Relaxed surfaces of RhNi2Mn3 (P-3m1)

Miller indices refer to the conventional cell with roughly a = 4.2 Å, c = 5.1 Å. A slab's termination, or an adsorbate's site, needn't be the most stable one. Unless it was free, the lattice is the bulk crystal's, which may come from another functional.

A (10-12) slab (15 Mn, 10 Ni and 5 Rh atoms, net moment 71.1 μB), relaxed in r2SCAN:
30
Lattice="4.1877 0 0 0 8.8907 0 0 0 22.8003" pbc="T T F"
Mn 2.094 1.468 7.152
Mn 2.094 4.522 7.199
Mn 2.094 7.39 7.167
Rh 0 2.993 7.256
Ni 0 5.945 7.379
Ni 0 8.889 7.367
Rh 2.094 0.012 9.29
Mn 0 1.531 9.329
Ni 2.094 2.986 9.291
Mn 0 4.45 9.31
Ni 2.094 5.94 9.304
Mn 0 7.402 9.294
Ni 0 0.025 11.399
Mn 2.094 1.501 11.4
Ni 0 2.977 11.401
Mn 2.094 4.436 11.366
Rh 0 5.947 11.4
Mn 2.094 7.457 11.434
Ni 2.094 0.016 13.509
Mn 0 1.471 13.471
Rh 2.094 2.99 13.511
Mn 0 4.491 13.506
Ni 2.094 5.953 13.496
Mn 0 7.443 13.491
Ni 0 3.004 15.433
Ni 0 5.949 15.421
Rh 0 0.009 15.544
Mn 2.094 1.535 15.648
Mn 2.094 4.503 15.634
Mn 2.094 7.371 15.601

A (11-20) slab (15 Mn, 10 Ni and 5 Rh atoms, net moment 70.8 μB), relaxed in r2SCAN:
30
Lattice="5.1414 0 0 0 7.2533 0 0 0 22.7154" pbc="T T F"
Mn 4.262 1.183 7.123
Mn 0.88 6.071 7.123
Rh 0 3.627 7.219
Mn 2.571 3.627 7.168
Ni 1.723 1.212 7.337
Ni 3.419 6.042 7.337
Rh 0 0 9.258
Mn 2.571 0 9.281
Mn 0.895 2.43 9.266
Ni 3.432 2.411 9.259
Ni 1.709 4.842 9.259
Mn 4.246 4.824 9.266
Ni 1.711 1.213 11.358
Mn 4.242 1.207 11.358
Rh 0 3.627 11.358
Mn 2.571 3.627 11.358
Mn 0.899 6.046 11.358
Ni 3.43 6.04 11.358
Mn 2.571 0 13.435
Mn 0.895 2.43 13.45
Mn 4.246 4.824 13.45
Rh 0 0 13.457
Ni 3.432 2.411 13.456
Ni 1.709 4.842 13.456
Ni 1.723 1.212 15.379
Ni 3.419 6.042 15.379
Rh 0 3.627 15.496
Mn 2.571 3.627 15.548
Mn 4.262 1.183 15.592
Mn 0.88 6.071 15.592

A (10-10) slab (9 Mn, 6 Ni and 3 Rh atoms, net moment 42.4 μB), relaxed in r2SCAN:
18
Lattice="4.1877 0 0 0 5.1414 0 0 0 24.0111" pbc="T T F"
Mn 0 0.959 7.151
Ni 0 3.537 7.397
Rh 2.094 0.019 8.334
Mn 2.094 2.588 8.369
Ni 0 1.734 9.575
Mn 0 4.278 9.611
Mn 2.094 0.9 10.774
Ni 2.094 3.427 10.806
Rh 0 0 12.006
Mn 0 2.571 12.006
Ni 2.094 1.714 13.206
Mn 2.094 4.242 13.237
Mn 0 0.864 14.4
Ni 0 3.407 14.436
Mn 2.094 2.553 15.642
Rh 2.094 5.122 15.677
Ni 0 1.604 16.614
Mn 0 4.182 16.86

A (0001) slab (6 Mn, 4 Ni and 2 Rh atoms, net moment 28.2 μB), relaxed in r2SCAN with the first 5 atoms held:
12
Lattice="4.1877 0 0 -2.0938 3.6266 0 0 0 23.7671" pbc="T T F"
Mn 2.094 1.209 10.641
Ni 0 2.418 11.456
Mn 0 0 12.311
Ni 2.094 1.209 13.167
Mn 0 2.418 13.982
Mn 0 0 7.209
Ni 2.094 1.209 8.19
Mn 0 2.418 8.766
Rh 0 0 9.749
Rh 0 0 14.94
Mn 2.094 1.209 15.724
Ni 0 2.418 16.38

A (10-13) slab (42 Mn, 28 Ni and 14 Rh atoms, net moment 199.1 μB), relaxed in r2SCAN:
84
Lattice="4.1877 0 0 0 24.0672 0 0 0 25.1866" pbc="T T F"
Mn 0 0.94 7.333
Ni 0 14.73 7.584
Ni 2.094 2.531 7.701
Mn 0 3.958 7.693
Mn 2.094 16.16 7.653
Rh 2.094 5.453 8.033
Rh 0 17.607 7.974
Mn 0 6.959 8.22
Mn 2.094 19.147 8.198
Ni 2.094 8.33 8.631
Ni 0 20.509 8.638
Mn 0 9.791 8.651
Mn 2.094 21.996 8.662
Ni 2.094 11.247 9.073
Mn 0 12.724 9.139
Mn 2.094 0.658 9.239
Ni 0 23.337 9.164
Rh 2.094 14.222 9.351
Rh 0 2.166 9.565
Mn 0 15.754 9.749
Mn 2.094 3.664 9.857
Ni 0 5.104 10.041
Ni 2.094 17.228 9.966
Mn 2.094 6.539 10.298
Mn 0 18.659 10.251
Ni 0 8.01 10.526
Ni 2.094 20.123 10.526
Mn 2.094 9.459 10.747
Mn 0 21.531 10.809
Rh 0 10.937 10.992
Rh 2.094 22.98 11.119
Mn 2.094 12.443 11.261
Mn 0 0.391 11.434
Ni 0 13.869 11.476
Ni 2.094 1.825 11.637
Mn 2.094 15.336 11.717
Mn 0 3.286 11.877
Ni 0 16.807 12.012
Ni 2.094 4.741 12.127
Mn 0 6.189 12.318
Mn 2.094 18.246 12.259
Rh 2.094 7.672 12.593
Rh 0 19.706 12.593
Mn 0 9.155 12.869
Mn 2.094 21.166 12.928
Ni 2.094 10.604 13.059
Ni 0 22.605 13.174
Mn 0 12.059 13.31
Mn 2.094 0.009 13.469
Ni 2.094 13.52 13.55
Ni 0 1.476 13.711
Mn 0 14.953 13.752
Mn 2.094 2.902 13.926
Rh 2.094 16.432 14.067
Rh 0 4.407 14.194
Mn 2.094 5.886 14.44
Mn 0 17.881 14.377
Ni 0 7.334 14.661
Ni 2.094 19.289 14.661
Mn 2.094 8.806 14.889
Mn 0 20.753 14.936
Ni 0 10.241 15.145
Ni 2.094 22.184 15.221
Mn 2.094 11.681 15.329
Mn 0 23.658 15.438
Rh 0 13.178 15.622
Rh 2.094 1.123 15.836
Mn 2.094 14.687 15.948
Mn 0 2.621 16.048
Ni 0 16.075 16.023
Ni 2.094 4.098 16.114
Mn 0 5.554 16.535
Mn 2.094 17.416 16.525
Ni 0 18.903 16.548
Ni 2.094 7.015 16.555
Mn 0 8.386 16.967
Mn 2.094 20.265 16.988
Rh 2.094 9.892 17.153
Rh 0 21.805 17.212
Mn 0 11.387 17.494
Ni 2.094 12.814 17.485
Mn 2.094 23.252 17.533
Ni 0 0.615 17.603
Mn 0 14.405 17.854
